Relaxed structures from a DFT study of CH on P's site in free-standing monolayer phosphorene

They can include metastable forms and reference structures, such as a clean host or a free molecule. Learned potentials proposed many of the starting structures, and made any amorphous part.

A slab (CHP143, charge +2), relaxed in r2SCAN+rVV10:
145
Lattice="19.7268 0 0 0 27.5215 0 0 0 18" pbc="T T F"
P 1.667 2.843 7.504
P 18.071 2.783 7.577
P 1.603 25.629 7.634
P 14.777 25.604 7.63
P 18.105 25.632 7.62
P 3.281 27.062 7.607
P 16.429 27.061 7.572
P 19.712 27.125 7.606
P 4.923 2.739 7.665
P 8.225 2.708 7.733
P 11.516 2.71 7.731
P 14.814 2.735 7.679
P 6.589 4.186 7.747
P 16.431 4.227 7.704
P 19.709 4.247 7.663
P 3.328 4.264 7.69
P 3.283 22.491 7.74
P 13.144 22.496 7.748
P 16.439 22.488 7.734
P 19.724 22.488 7.732
P 4.945 25.613 7.652
P 8.216 25.657 7.695
P 11.498 25.651 7.687
P 6.564 27.118 7.674
P 9.86 27.127 7.698
P 13.157 27.103 7.655
P 9.87 4.177 7.764
P 13.153 4.184 7.754
P 1.651 7.33 7.785
P 4.937 7.308 7.819
P 8.224 7.294 7.826
P 11.507 7.291 7.828
P 14.795 7.298 7.824
P 18.086 7.316 7.8
P -0.002 8.785 7.815
P 3.302 8.786 7.825
P 6.585 8.768 7.844
P 9.867 8.761 7.849
P 13.15 8.759 7.843
P 16.434 8.767 7.828
P 1.641 21.023 7.788
P 4.931 21.029 7.796
P 8.217 21.032 7.803
P 11.499 21.033 7.8
P 14.789 21.032 7.793
P 18.081 21.024 7.785
P 6.573 22.499 7.754
P 9.858 22.504 7.757
P 1.647 11.894 7.863
P 4.937 11.889 7.871
P 8.221 11.885 7.875
P 11.506 11.884 7.875
P 14.793 11.888 7.87
P 18.082 11.894 7.863
P 0.001 13.356 7.874
P 3.293 13.357 7.877
P 6.58 13.356 7.884
P 9.864 13.353 7.886
P 13.148 13.351 7.883
P 16.436 13.353 7.877
P 1.644 16.463 7.88
P 4.933 16.461 7.883
P 8.218 16.462 7.887
P 11.505 16.464 7.887
P 14.791 16.464 7.883
P 18.081 16.465 7.88
P 0 17.925 7.865
P 3.289 17.927 7.865
P 6.576 17.929 7.87
P 9.861 17.929 7.872
P 13.148 17.929 7.871
P 16.435 17.925 7.866
C 19.7 0.659 9.09
P 1.44 1.57 9.337
P 16.527 0.352 9.644
P 18.303 1.682 9.562
P 3.251 0.334 9.706
P 4.862 1.887 9.747
P 14.892 1.851 9.749
P 14.799 24.849 9.748
P 1.625 24.861 9.75
P 18.091 24.87 9.744
P 6.529 0.411 9.772
P 9.869 0.394 9.802
P 13.212 0.396 9.754
P 8.205 1.866 9.815
P 11.542 1.853 9.808
P 0.012 4.977 9.799
P 3.276 4.979 9.818
P 16.453 4.964 9.832
P 3.267 23.391 9.803
P 6.567 23.384 9.823
P 9.86 23.389 9.827
P 13.153 23.386 9.815
P 16.452 23.401 9.796
P 19.717 23.39 9.797
P 4.918 24.847 9.762
P 8.211 24.853 9.796
P 11.508 24.852 9.789
P 6.572 4.959 9.861
P 9.867 4.956 9.874
P 13.16 4.957 9.867
P 4.933 6.437 9.895
P 8.22 6.425 9.901
P 11.513 6.425 9.904
P 14.805 6.426 9.898
P 18.091 6.432 9.872
P 1.641 6.454 9.853
P 0.003 9.578 9.924
P 3.29 9.577 9.931
P 6.578 9.572 9.946
P 9.865 9.568 9.949
P 13.153 9.569 9.944
P 16.442 9.574 9.932
P 1.645 11.044 9.946
P 18.084 11.04 9.946
P 3.286 18.791 9.942
P 6.573 18.791 9.947
P 9.861 18.791 9.95
P 13.148 18.797 9.948
P 16.436 18.796 9.942
P 19.724 18.794 9.941
P 1.643 20.259 9.901
P 4.928 20.261 9.908
P 8.217 20.261 9.915
P 11.502 20.262 9.913
P 14.793 20.262 9.905
P 18.081 20.259 9.9
P 4.935 11.044 9.956
P 8.222 11.041 9.96
P 11.509 11.037 9.959
P 14.797 11.036 9.953
P 0 14.175 9.969
P 3.289 14.174 9.973
P 6.576 14.173 9.979
P 9.863 14.172 9.98
P 13.15 14.173 9.977
P 16.438 14.175 9.971
P 1.644 15.641 9.975
P 4.932 15.643 9.979
P 8.219 15.643 9.983
P 11.506 15.642 9.982
P 14.794 15.64 9.978
P 18.082 15.64 9.975
H 1.265 2.352 10.496

A slab (CHP143, charge +2), relaxed in r2SCAN+rVV10:
145
Lattice="19.7268 0 0 0 27.5215 0 0 0 18" pbc="T T F"
P 1.626 2.71 7.682
P 18.104 2.711 7.675
P 0.002 4.202 7.693
P 3.293 27.099 7.736
P 16.437 27.099 7.728
P 4.921 2.685 7.798
P 8.215 2.682 7.822
P 11.511 2.682 7.817
P 14.807 2.686 7.788
P 6.571 4.147 7.807
P 9.863 4.145 7.817
P 13.156 4.147 7.798
P 3.284 4.154 7.777
P 16.445 4.155 7.768
P 1.649 7.298 7.769
P 4.931 7.284 7.794
P 8.219 7.276 7.809
P 11.507 7.276 7.804
P 14.797 7.284 7.784
P 18.081 7.298 7.764
P 6.578 8.744 7.807
P 9.863 8.741 7.806
P 13.149 8.744 7.798
P 0.002 8.761 7.778
P 3.296 8.76 7.79
P 16.434 8.76 7.781
P 1.647 11.88 7.795
P 4.935 11.879 7.806
P 8.22 11.877 7.809
P 11.506 11.877 7.805
P 14.793 11.879 7.796
P 18.083 11.881 7.791
P 0.002 13.346 7.794
P 3.292 13.345 7.802
P 6.578 13.344 7.809
P 9.863 13.342 7.808
P 13.149 13.344 7.801
P 16.438 13.345 7.794
P 1.647 16.471 7.797
P 4.934 16.473 7.804
P 8.22 16.475 7.807
P 11.507 16.475 7.803
P 14.794 16.473 7.795
P 18.084 16.472 7.792
P 0.002 17.937 7.791
P 3.29 17.938 7.798
P 6.576 17.94 7.805
P 9.863 17.941 7.805
P 13.151 17.94 7.797
P 16.439 17.938 7.79
P 1.645 21.067 7.792
P 4.929 21.076 7.803
P 8.219 21.07 7.807
P 11.507 21.07 7.802
P 14.799 21.076 7.794
P 18.085 21.066 7.787
P 0.002 22.534 7.782
P 3.283 22.54 7.796
P 6.577 22.537 7.808
P 9.863 22.536 7.808
P 13.151 22.536 7.8
P 16.447 22.539 7.788
P 4.937 25.63 7.779
P 14.792 25.631 7.77
P 1.599 25.698 7.789
P 8.22 25.659 7.817
P 11.507 25.659 7.813
P 18.132 25.698 7.785
P 6.567 27.114 7.807
P 9.863 27.124 7.826
P 13.161 27.114 7.799
P 0.002 27.22 7.826
C 0 0.65 9.46
P 1.491 1.796 9.732
P 18.235 1.798 9.725
P 3.212 0.394 9.809
P 16.515 0.394 9.801
P -0.001 4.979 9.812
P 18.092 6.45 9.848
P 6.534 0.407 9.906
P 9.865 0.412 9.923
P 13.196 0.407 9.898
P 4.866 1.871 9.89
P 8.198 1.869 9.918
P 11.532 1.87 9.914
P 14.863 1.872 9.88
P 3.269 4.976 9.871
P 6.566 4.982 9.895
P 9.865 4.982 9.904
P 13.163 4.982 9.887
P 16.458 4.976 9.863
P 1.634 6.45 9.853
P 4.916 6.442 9.883
P 8.216 6.446 9.9
P 11.514 6.446 9.895
P 14.811 6.442 9.873
P 0 9.578 9.875
P 3.286 9.579 9.885
P 6.575 9.577 9.897
P 9.865 9.575 9.896
P 13.155 9.576 9.889
P 16.441 9.579 9.877
P 1.643 11.045 9.885
P 4.931 11.044 9.896
P 8.221 11.041 9.9
P 11.509 11.041 9.895
P 14.797 11.044 9.886
P 18.084 11.045 9.88
P 0 14.176 9.886
P 3.287 14.176 9.893
P 6.576 14.177 9.9
P 9.865 14.178 9.898
P 13.153 14.177 9.892
P 16.44 14.176 9.885
P 1.643 15.642 9.889
P 4.931 15.643 9.896
P 8.22 15.643 9.898
P 11.51 15.643 9.894
P 14.797 15.643 9.887
P 18.083 15.643 9.884
P 0 18.771 9.881
P 3.286 18.771 9.889
P 6.573 18.775 9.895
P 9.865 18.773 9.896
P 13.156 18.775 9.887
P 16.441 18.771 9.881
P 1.642 20.238 9.884
P 4.928 20.24 9.893
P 8.22 20.238 9.897
P 11.511 20.238 9.892
P 14.801 20.24 9.884
P 18.084 20.238 9.879
P 0 23.369 9.87
P 3.273 23.377 9.885
P 6.569 23.365 9.9
P 9.865 23.361 9.902
P 13.161 23.364 9.892
P 16.454 23.378 9.877
P 1.63 24.847 9.874
P 4.924 24.833 9.881
P 8.218 24.826 9.907
P 11.512 24.826 9.902
P 14.804 24.834 9.872
P 18.097 24.848 9.87
H 19.723 27.495 10.325

A slab (CHP143, charge +1, net moment 1 μB), relaxed in r2SCAN+rVV10:
145
Lattice="19.7268 0 0 0 27.5215 0 0 0 18" pbc="T T F"
P 1.666 2.839 7.506
P 18.07 2.776 7.576
P 14.777 25.599 7.648
P 18.107 25.627 7.643
P 3.279 27.057 7.619
P 16.431 27.057 7.585
P 19.71 27.126 7.612
P 4.923 2.738 7.659
P 8.226 2.707 7.724
P 11.517 2.708 7.723
P 14.815 2.731 7.676
P 6.589 4.186 7.738
P 13.155 4.184 7.746
P 16.432 4.227 7.698
P 19.708 4.244 7.663
P 3.328 4.263 7.683
P 1.599 25.626 7.654
P 4.942 25.609 7.669
P 11.501 25.646 7.7
P 8.216 25.651 7.707
P 6.563 27.114 7.681
P 9.861 27.123 7.704
P 13.159 27.101 7.664
P 9.871 4.178 7.754
P 1.65 7.337 7.797
P 4.936 7.315 7.829
P 8.223 7.301 7.832
P 11.509 7.298 7.833
P 14.796 7.304 7.832
P 18.086 7.323 7.812
P -0.002 8.794 7.841
P 3.301 8.794 7.848
P 1.641 21.025 7.81
P 4.929 21.031 7.816
P 8.217 21.033 7.816
P 11.5 21.032 7.814
P 14.791 21.033 7.812
P 18.081 21.026 7.808
P 3.281 22.495 7.766
P 6.573 22.501 7.774
P 9.858 22.506 7.773
P 13.144 22.499 7.767
P 16.439 22.493 7.76
P 19.724 22.491 7.759
P 6.585 8.776 7.863
P 9.867 8.769 7.865
P 13.151 8.769 7.863
P 16.435 8.776 7.852
P 1.647 11.893 7.906
P 4.936 11.888 7.91
P 8.222 11.884 7.912
P 11.507 11.883 7.911
P 14.794 11.886 7.909
P 18.082 11.892 7.906
P 0 13.356 7.917
P 3.292 13.357 7.919
P 6.58 13.355 7.921
P 9.865 13.353 7.922
P 13.149 13.352 7.921
P 16.436 13.354 7.919
P 1.644 16.457 7.913
P 4.932 16.456 7.912
P 8.218 16.456 7.912
P 11.506 16.458 7.913
P 14.791 16.458 7.913
P 18.081 16.459 7.913
P -0.001 17.922 7.892
P 3.288 17.923 7.891
P 6.575 17.925 7.891
P 9.861 17.925 7.892
P 13.148 17.926 7.892
P 16.436 17.922 7.892
C 19.701 0.661 9.096
P 1.44 1.572 9.339
P 18.302 1.689 9.562
P 3.253 0.341 9.713
P 16.527 0.354 9.653
P 4.864 1.893 9.741
P 14.892 1.857 9.746
P 6.53 0.417 9.773
P 9.869 0.399 9.801
P 13.211 0.401 9.758
P 8.206 1.871 9.806
P 11.541 1.86 9.801
P 0.011 4.97 9.797
P 3.276 4.972 9.811
P 16.453 4.956 9.827
P 3.267 23.394 9.826
P 6.568 23.384 9.84
P 9.86 23.388 9.84
P 13.152 23.384 9.831
P 16.45 23.401 9.819
P 19.717 23.392 9.821
P 4.92 24.849 9.78
P 1.624 24.866 9.77
P 8.212 24.855 9.809
P 11.508 24.854 9.803
P 14.796 24.852 9.767
P 18.09 24.872 9.766
P 6.573 4.953 9.852
P 9.868 4.951 9.864
P 13.161 4.951 9.86
P 1.641 6.447 9.857
P 4.933 6.43 9.896
P 8.221 6.421 9.899
P 11.514 6.421 9.902
P 14.805 6.421 9.899
P 18.09 6.426 9.877
P 1.643 20.261 9.923
P 4.929 20.263 9.926
P 8.217 20.263 9.928
P 11.502 20.264 9.927
P 14.792 20.265 9.924
P 18.08 20.261 9.922
P 0.003 9.57 9.953
P 3.29 9.569 9.957
P 6.579 9.564 9.968
P 9.865 9.56 9.97
P 13.152 9.561 9.967
P 16.441 9.565 9.96
P 1.646 11.038 9.984
P 4.936 11.037 9.99
P 8.223 11.034 9.992
P 11.509 11.032 9.991
P 14.796 11.03 9.988
P 18.084 11.034 9.985
P 0 14.178 10.01
P 3.289 14.176 10.011
P 6.577 14.176 10.013
P 9.863 14.175 10.013
P 13.149 14.176 10.012
P 16.437 14.178 10.011
P 1.645 15.646 10.009
P 4.933 15.648 10.009
P 8.22 15.648 10.009
P 11.506 15.647 10.01
P 14.793 15.646 10.009
P 18.082 15.644 10.009
P 3.286 18.791 9.964
P 6.574 18.792 9.964
P 9.861 18.791 9.965
P 13.148 18.796 9.964
P 16.435 18.796 9.964
P 19.724 18.794 9.964
H 1.263 2.36 10.494

A slab (CHP143, charge +1, net moment 1 μB), relaxed in r2SCAN+rVV10:
145
Lattice="19.7268 0 0 0 27.5215 0 0 0 18" pbc="T T F"
P 1.624 2.71 7.68
P 18.103 2.711 7.679
P 0.001 4.204 7.697
P 3.292 27.102 7.725
P 16.436 27.102 7.726
P 4.92 2.687 7.792
P 8.215 2.683 7.816
P 11.512 2.683 7.816
P 14.808 2.687 7.792
P 9.864 4.147 7.814
P 3.282 4.156 7.775
P 6.571 4.15 7.801
P 13.157 4.15 7.802
P 16.446 4.157 7.776
P 1.648 7.293 7.764
P 4.93 7.278 7.783
P 8.22 7.271 7.797
P 11.508 7.271 7.798
P 14.798 7.279 7.784
P 18.08 7.293 7.764
P 6.578 8.74 7.788
P 9.864 8.738 7.79
P 13.15 8.74 7.789
P 0 8.758 7.77
P 3.294 8.757 7.775
P 16.433 8.757 7.775
P 1.645 11.876 7.768
P 4.934 11.874 7.772
P 8.22 11.872 7.775
P 11.508 11.872 7.776
P 14.794 11.874 7.773
P 18.083 11.876 7.769
P 0 13.344 7.765
P 3.29 13.343 7.766
P 6.578 13.342 7.769
P 9.864 13.34 7.771
P 13.15 13.342 7.77
P 16.438 13.343 7.767
P 1.645 16.472 7.761
P 4.933 16.474 7.762
P 8.22 16.476 7.765
P 11.508 16.476 7.765
P 14.795 16.474 7.764
P 18.083 16.472 7.762
P 0 17.941 7.761
P 3.288 17.941 7.762
P 6.575 17.943 7.764
P 9.864 17.944 7.767
P 13.153 17.944 7.765
P 16.439 17.941 7.763
P 1.644 21.069 7.767
P 4.928 21.079 7.773
P 8.22 21.073 7.776
P 11.508 21.073 7.777
P 14.8 21.079 7.775
P 18.084 21.069 7.768
P 0 22.538 7.766
P 3.281 22.544 7.774
P 6.576 22.541 7.782
P 9.864 22.541 7.784
P 13.152 22.541 7.783
P 16.447 22.544 7.775
P 4.937 25.631 7.763
P 14.791 25.631 7.764
P 1.597 25.7 7.78
P 8.22 25.661 7.802
P 11.508 25.661 7.802
P 18.131 25.7 7.781
P 6.566 27.117 7.794
P 9.864 27.127 7.816
P 13.162 27.117 7.795
P 0 27.223 7.822
C 0 0.647 9.457
P 1.492 1.794 9.729
P 18.236 1.795 9.728
P 3.215 0.39 9.799
P 16.514 0.391 9.8
P 0 4.98 9.814
P 1.635 6.454 9.849
P 18.093 6.454 9.85
P 6.534 0.405 9.894
P 9.864 0.408 9.913
P 13.194 0.405 9.894
P 4.866 1.871 9.881
P 8.197 1.869 9.909
P 11.53 1.869 9.91
P 14.862 1.871 9.882
P 3.27 4.977 9.868
P 6.566 4.984 9.887
P 9.864 4.984 9.899
P 13.161 4.984 9.888
P 16.457 4.978 9.869
P 4.917 6.446 9.873
P 8.215 6.45 9.89
P 11.513 6.45 9.89
P 14.81 6.446 9.874
P 0.001 9.583 9.861
P 3.288 9.584 9.865
P 6.574 9.581 9.873
P 9.864 9.58 9.875
P 13.153 9.581 9.874
P 16.44 9.584 9.865
P 8.22 11.048 9.868
P 11.508 11.048 9.868
P 1.644 11.052 9.86
P 4.932 11.051 9.865
P 14.796 11.051 9.866
P 18.084 11.052 9.86
P 0.001 14.176 9.853
P 3.288 14.177 9.854
P 6.576 14.178 9.856
P 9.864 14.179 9.857
P 13.151 14.178 9.857
P 16.439 14.177 9.855
P 1.644 15.645 9.851
P 4.932 15.645 9.852
P 8.22 15.646 9.854
P 11.508 15.646 9.855
P 14.796 15.645 9.854
P 18.084 15.645 9.852
P 0.001 18.767 9.852
P 3.287 18.768 9.853
P 6.573 18.771 9.855
P 9.864 18.768 9.859
P 13.155 18.771 9.856
P 16.441 18.768 9.854
P 1.644 20.236 9.855
P 4.928 20.238 9.859
P 8.219 20.236 9.862
P 11.509 20.236 9.863
P 14.8 20.238 9.86
P 18.084 20.236 9.856
P 0.001 23.365 9.855
P 3.274 23.374 9.865
P 6.569 23.36 9.875
P 9.864 23.357 9.879
P 13.159 23.36 9.876
P 16.454 23.375 9.865
P 1.631 24.846 9.861
P 4.925 24.832 9.861
P 8.217 24.824 9.887
P 11.51 24.824 9.888
P 14.803 24.832 9.862
P 18.097 24.846 9.861
H -0.001 27.491 10.321

A slab (CHP143), relaxed in r2SCAN+rVV10:
145
Lattice="19.7268 0 0 0 27.5215 0 0 0 18" pbc="T T F"
P 1.624 2.711 7.685
P 18.103 2.716 7.679
P 0.002 4.208 7.706
P 3.294 27.099 7.729
P 16.434 27.098 7.729
P 4.921 2.691 7.794
P 8.216 2.686 7.818
P 11.512 2.686 7.82
P 14.808 2.693 7.793
P 3.28 4.16 7.785
P 6.572 4.157 7.808
P 9.864 4.154 7.822
P 13.155 4.158 7.81
P 16.447 4.164 7.785
P 1.648 7.301 7.79
P 4.929 7.285 7.81
P 8.22 7.278 7.825
P 11.508 7.278 7.826
P 14.798 7.285 7.812
P 18.08 7.301 7.792
P 6.578 8.749 7.826
P 9.864 8.748 7.83
P 13.15 8.749 7.828
P 0 8.767 7.808
P 3.295 8.766 7.813
P 16.433 8.766 7.814
P 1.645 11.882 7.831
P 4.934 11.88 7.835
P 8.221 11.877 7.837
P 11.508 11.877 7.838
P 14.794 11.879 7.836
P 18.083 11.882 7.831
P 3.29 13.35 7.837
P 6.578 13.348 7.839
P 9.864 13.346 7.84
P 13.15 13.348 7.84
P 16.438 13.35 7.837
P 0.001 13.351 7.835
P 1.645 16.47 7.837
P 4.933 16.471 7.837
P 8.22 16.473 7.838
P 11.508 16.473 7.839
P 14.795 16.471 7.838
P 18.083 16.47 7.837
P 0.001 17.939 7.833
P 3.289 17.94 7.834
P 6.576 17.942 7.835
P 9.864 17.943 7.837
P 13.153 17.942 7.836
P 16.439 17.94 7.835
P 1.644 21.059 7.818
P 4.928 21.07 7.824
P 8.22 21.063 7.827
P 11.509 21.063 7.828
P 14.8 21.07 7.826
P 18.084 21.059 7.818
P 0.001 22.528 7.801
P 3.281 22.536 7.811
P 6.577 22.534 7.82
P 9.864 22.534 7.823
P 13.151 22.534 7.821
P 16.448 22.537 7.812
P 4.937 25.624 7.775
P 14.791 25.624 7.778
P 1.598 25.696 7.788
P 8.221 25.654 7.815
P 11.508 25.654 7.817
P 18.131 25.695 7.79
P 6.566 27.113 7.799
P 9.864 27.124 7.823
P 13.162 27.113 7.8
P 0.001 27.22 7.825
C -0.001 0.644 9.456
P 1.492 1.792 9.732
P 18.236 1.796 9.725
P 3.217 0.391 9.799
P 16.513 0.393 9.799
P 0 4.975 9.825
P 6.534 0.405 9.894
P 9.864 0.409 9.916
P 13.194 0.406 9.895
P 4.867 1.873 9.88
P 8.198 1.872 9.909
P 11.53 1.872 9.91
P 14.861 1.875 9.879
P 3.27 4.971 9.879
P 6.566 4.976 9.897
P 9.863 4.976 9.911
P 13.161 4.976 9.899
P 16.458 4.972 9.881
P 1.635 6.449 9.868
P 4.917 6.44 9.893
P 8.215 6.444 9.91
P 11.513 6.444 9.911
P 14.81 6.44 9.895
P 18.093 6.45 9.869
P 0.001 9.574 9.904
P 3.288 9.575 9.908
P 6.575 9.572 9.917
P 9.864 9.572 9.919
P 13.153 9.572 9.918
P 16.44 9.575 9.909
P 1.644 11.045 9.915
P 4.933 11.045 9.92
P 8.22 11.042 9.922
P 11.508 11.042 9.923
P 14.796 11.045 9.921
P 18.084 11.045 9.915
P 0.001 14.174 9.925
P 3.289 14.174 9.926
P 6.577 14.175 9.927
P 9.864 14.176 9.928
P 13.151 14.175 9.928
P 16.439 14.174 9.926
P 1.645 15.644 9.926
P 4.933 15.645 9.926
P 8.22 15.646 9.927
P 11.508 15.646 9.928
P 14.795 15.645 9.927
P 18.084 15.644 9.926
P 0.001 18.774 9.918
P 3.288 18.774 9.92
P 6.574 18.777 9.92
P 9.864 18.774 9.924
P 13.155 18.777 9.921
P 16.441 18.774 9.92
P 1.644 20.244 9.911
P 4.929 20.247 9.916
P 8.22 20.245 9.918
P 11.508 20.245 9.918
P 14.799 20.247 9.917
P 18.085 20.244 9.912
P 0 23.375 9.88
P 3.275 23.382 9.893
P 6.569 23.368 9.903
P 9.864 23.365 9.909
P 13.159 23.368 9.905
P 16.455 23.383 9.894
P 4.926 24.841 9.878
P 8.217 24.834 9.905
P 11.511 24.834 9.906
P 14.803 24.841 9.88
P 1.631 24.856 9.872
P 18.098 24.857 9.875
H 19.721 27.489 10.321

A slab (CHP143), relaxed in r2SCAN+rVV10:
145
Lattice="19.7268 0 0 0 27.5215 0 0 0 18" pbc="T T F"
P 1.791 2.877 7.529
P 4.981 2.816 7.75
P 8.259 2.748 7.844
P 19.69 4.113 7.793
P 6.648 4.252 7.829
P 3.392 4.364 7.753
P 3.447 27.01 7.803
P 18.107 2.536 7.865
P 11.525 2.709 7.909
P 9.91 4.205 7.881
P 13.177 4.172 7.912
P 1.655 7.307 7.913
P 4.96 7.341 7.928
P 8.247 7.343 7.925
P 11.531 7.321 7.943
P 18.099 7.276 7.945
P 5.03 25.514 7.928
P 6.619 27.04 7.889
P 14.781 2.658 7.99
P 16.492 4.046 7.952
P 14.829 7.28 7.957
P 0.001 8.761 7.965
P 3.295 8.786 7.957
P 6.599 8.812 7.965
P 9.896 8.806 7.964
P 13.195 8.764 7.981
P 16.465 8.752 7.984
P 1.644 11.892 8.026
P 4.932 11.894 8.025
P 8.225 11.899 8.029
P 11.518 11.897 8.03
P 14.805 11.892 8.033
P 18.087 11.89 8.031
P 3.286 13.362 8.048
P 6.575 13.364 8.049
P 8.25 25.58 8.029
P 1.618 25.814 8.02
P 9.876 27.052 8
P 0 13.361 8.052
P 9.871 13.366 8.051
P 13.163 13.364 8.054
P 16.446 13.362 8.055
P 1.628 16.485 8.087
P 4.911 16.481 8.085
P 8.199 16.475 8.088
P 11.496 16.471 8.089
P 14.79 16.48 8.092
P 18.075 16.484 8.092
P 6.555 17.948 8.099
P 9.848 17.938 8.107
P 13.139 17.943 8.105
P 3.269 17.954 8.096
P 16.431 17.953 8.11
P 19.714 17.957 8.105
P 8.193 21.027 8.118
P 11.478 21.022 8.131
P 1.592 21.12 8.12
P 4.883 21.083 8.108
P 14.774 21.056 8.134
P 18.066 21.092 8.144
P 6.562 22.509 8.104
P 9.838 22.493 8.12
P 3.248 22.571 8.097
P 11.494 25.577 8.111
P 13.138 27.021 8.088
P 0.547 0.233 8.184
P 13.11 22.5 8.153
P 16.411 22.544 8.177
P 19.676 22.599 8.158
P 14.723 25.498 8.15
P 16.262 27.044 8.163
P 18.084 25.915 8.563
P 1.637 1.728 9.442
C 18.965 27.364 9.4
P 3.385 0.472 9.801
P 4.958 1.988 9.842
P 6.559 0.489 9.926
P 18.151 1.478 9.912
P 8.206 1.935 9.937
P 0.045 4.881 9.904
P 3.326 4.977 9.899
P 6.609 5.009 9.946
P 9.828 0.461 10.038
P 11.464 1.922 10.017
P 16.483 4.913 10.022
P 9.885 5.007 9.983
P 13.162 4.987 10.003
P 1.648 6.4 9.965
P 14.847 6.406 10.029
P 18.139 6.367 10.005
P 4.958 6.469 9.997
P 8.247 6.48 9.996
P 11.532 6.471 10.017
P 13.094 0.461 10.136
P 14.692 1.982 10.121
P 0.011 9.551 10.071
P 3.293 9.558 10.066
P 6.591 9.575 10.074
P 9.879 9.575 10.073
P 13.172 9.561 10.082
P 16.456 9.553 10.084
P 1.648 11.026 10.098
P 4.934 11.032 10.099
P 8.235 11.047 10.105
P 11.53 11.036 10.104
P 14.816 11.028 10.108
P 18.097 11.023 10.104
P 3.28 14.161 10.148
P 6.565 14.16 10.149
P 4.943 24.876 10.076
P 1.616 24.958 10.135
P 16.238 0.444 10.18
P 9.859 14.161 10.151
P 13.152 14.16 10.154
P 16.439 14.162 10.155
P 19.724 14.161 10.151
P 1.638 15.633 10.166
P 4.921 15.632 10.165
P 8.21 15.628 10.167
P 11.504 15.629 10.169
P 14.795 15.631 10.172
P 18.081 15.632 10.171
P 9.834 18.732 10.207
P 13.134 18.739 10.203
P 3.257 18.779 10.187
P 6.535 18.764 10.192
P 16.429 18.757 10.207
P 19.717 18.775 10.199
P 4.899 20.247 10.194
P 8.195 20.213 10.208
P 11.48 20.2 10.218
P 14.774 20.213 10.217
P 18.068 20.235 10.22
P 1.622 20.256 10.198
P 9.812 23.333 10.206
P 0.011 23.423 10.245
P 6.546 23.365 10.179
P 3.249 23.466 10.159
P 8.196 24.828 10.151
P 11.459 24.794 10.218
P 13.078 23.296 10.253
P 16.363 23.256 10.302
P 14.732 24.751 10.268
H 19.399 26.989 10.335
P 17.969 24.744 10.471

A slab (CHP143), relaxed in r2SCAN+rVV10:
145
Lattice="19.7268 0 0 0 27.5215 0 0 0 18" pbc="T T F"
P 1.668 2.827 7.51
P 18.067 2.759 7.556
P 3.274 27.054 7.632
P 16.437 27.053 7.598
P 19.704 27.142 7.597
P 4.923 2.734 7.656
P 8.227 2.705 7.724
P 11.516 2.704 7.721
P 14.817 2.726 7.667
P 6.589 4.181 7.731
P 9.872 4.174 7.748
P 13.156 4.177 7.733
P 16.431 4.227 7.673
P 19.707 4.233 7.653
P 3.329 4.258 7.667
P 1.589 25.628 7.668
P 4.939 25.609 7.685
P 8.215 25.649 7.724
P 11.503 25.644 7.719
P 14.78 25.594 7.67
P 18.115 25.62 7.67
P 6.562 27.11 7.694
P 9.862 27.118 7.719
P 13.163 27.098 7.679
P 1.648 7.334 7.77
P 4.936 7.315 7.809
P 8.224 7.301 7.815
P 11.511 7.299 7.814
P 14.797 7.303 7.805
P 18.088 7.319 7.779
P -0.002 8.795 7.818
P 3.3 8.792 7.825
P 6.584 8.775 7.844
P 9.868 8.768 7.846
P 13.153 8.77 7.842
P 16.436 8.778 7.828
P 1.639 21.036 7.796
P 4.926 21.043 7.804
P 8.217 21.041 7.807
P 11.501 21.04 7.805
P 14.794 21.044 7.802
P 18.079 21.035 7.796
P 3.279 22.508 7.768
P 6.573 22.508 7.777
P 9.859 22.512 7.776
P 13.145 22.508 7.772
P 16.44 22.51 7.764
P 19.722 22.505 7.759
P 1.646 11.888 7.873
P 4.935 11.885 7.88
P 8.222 11.882 7.884
P 11.508 11.881 7.883
P 14.795 11.882 7.878
P 18.082 11.886 7.872
P 13.151 13.35 7.888
P 0 13.355 7.88
P 3.291 13.354 7.883
P 6.58 13.352 7.888
P 9.866 13.35 7.889
P 16.437 13.353 7.883
P 1.643 16.458 7.871
P 4.932 16.458 7.874
P 8.219 16.459 7.876
P 11.506 16.459 7.876
P 14.793 16.459 7.873
P 18.08 16.458 7.871
P -0.002 17.926 7.852
P 3.287 17.926 7.855
P 6.575 17.927 7.858
P 9.862 17.927 7.86
P 13.15 17.929 7.857
P 16.437 17.928 7.854
C 19.7 0.657 9.099
P 1.427 1.569 9.341
P 18.301 1.705 9.543
P 3.25 0.348 9.721
P 16.531 0.359 9.662
P 4.861 1.896 9.739
P 14.897 1.863 9.738
P 6.529 0.424 9.78
P 9.87 0.406 9.81
P 13.215 0.409 9.766
P 8.207 1.876 9.807
P 11.543 1.866 9.801
P 16.456 4.95 9.802
P 0.009 4.967 9.782
P 3.274 4.973 9.791
P 6.572 4.959 9.84
P 13.165 4.954 9.841
P 1.638 6.448 9.83
P 18.089 6.43 9.845
P 3.264 23.392 9.832
P 6.567 23.378 9.846
P 9.86 23.383 9.847
P 13.154 23.378 9.84
P 16.449 23.391 9.831
P 19.718 23.384 9.825
P 4.919 24.844 9.793
P 8.211 24.849 9.823
P 11.509 24.848 9.819
P 14.798 24.849 9.787
P 1.62 24.867 9.779
P 18.089 24.87 9.788
P 9.87 4.957 9.852
P 4.93 6.433 9.877
P 8.221 6.425 9.882
P 11.519 6.424 9.882
P 14.811 6.422 9.872
P 0.002 9.569 9.927
P 3.288 9.57 9.931
P 6.578 9.568 9.944
P 9.866 9.564 9.947
P 13.155 9.563 9.943
P 16.443 9.563 9.934
P 3.284 18.784 9.931
P 6.572 18.785 9.933
P 9.861 18.783 9.936
P 13.151 18.787 9.932
P 16.437 18.785 9.93
P 19.724 18.784 9.928
P 1.64 20.255 9.901
P 4.927 20.255 9.907
P 8.217 20.254 9.91
P 11.504 20.255 9.909
P 14.794 20.257 9.907
P 18.081 20.256 9.902
P 1.644 11.041 9.953
P 4.934 11.039 9.96
P 8.224 11.037 9.965
P 11.511 11.034 9.964
P 14.799 11.034 9.958
P 18.084 11.038 9.952
P -0.001 14.178 9.97
P 3.287 14.178 9.972
P 6.576 14.178 9.976
P 9.864 14.178 9.977
P 13.152 14.177 9.976
P 16.439 14.177 9.972
P 1.643 15.649 9.966
P 4.931 15.649 9.969
P 8.22 15.649 9.971
P 11.508 15.649 9.971
P 14.795 15.649 9.969
P 18.082 15.649 9.966
H 1.255 2.368 10.49
